Relaxed point defects in InSe (I4/mmm)

Each is one defect in a periodic cell, named by the atoms that it adds and removes. Nearby atoms may have rearranged, and its site needn't be the most stable one. Unless it was free, the lattice is the bulk crystal's, which may come from another functional.

One In vacancy (In23Se24), relaxed in r2SCAN:
47
Lattice="0 0 11.5036 -2.0863 -10.4317 -5.7518 4.1727 -29.2087 0" pbc="T T T"
In 2.066 -35.562 -4.324
Se 0.01 -20.875 -4.054
Se 2.102 -35.475 -1.673
Se 2.233 -31.149 -1.657
Se 2.173 -27.209 -1.676
Se 2.079 -22.957 -1.62
In 0.027 -20.874 -1.406
In -0.093 -12.425 -1.438
In -0.095 -8.44 -1.429
In 0.11 -16.581 -1.343
In -0.094 -20.884 1.428
In 0.033 -12.551 1.403
In 0.014 -8.331 1.42
In 0.021 -4.079 1.428
In -0.119 -16.809 1.484
Se 2.075 -35.458 1.698
Se 2.056 -31.325 1.682
Se 1.993 -27.029 1.686
Se 2.077 -18.765 1.698
Se 2.086 -14.604 1.743
Se 2.117 -22.919 1.77
Se 0 0 3.807
Se -0.007 -20.848 4.079
Se 0.007 -16.683 4.132
Se -0.087 -12.431 4.076
Se -0.146 -8.492 4.095
Se -0.015 -4.166 4.079
In 2.075 -35.441 4.346
In 2.181 -31.2 4.322
In 2.179 -27.215 4.314
In 2.059 -18.766 4.346
In 1.977 -23.059 4.409
In 2.086 -14.604 4.379
Se 0 0 7.099
In 2.072 -31.309 7.172
In 2.053 -27.089 7.155
In 2.205 -22.831 7.236
In 2.18 -18.756 7.179
In 2.086 -14.604 7.241
Se 0.093 -12.611 7.438
Se 0.03 -8.315 7.434
Se 0.012 -4.182 7.45
Se -0.031 -16.721 7.521
In 0 0 9.668
Se 2.093 -18.792 9.83
Se 2.086 -14.604 9.915
In 0.011 -4.2 10.098
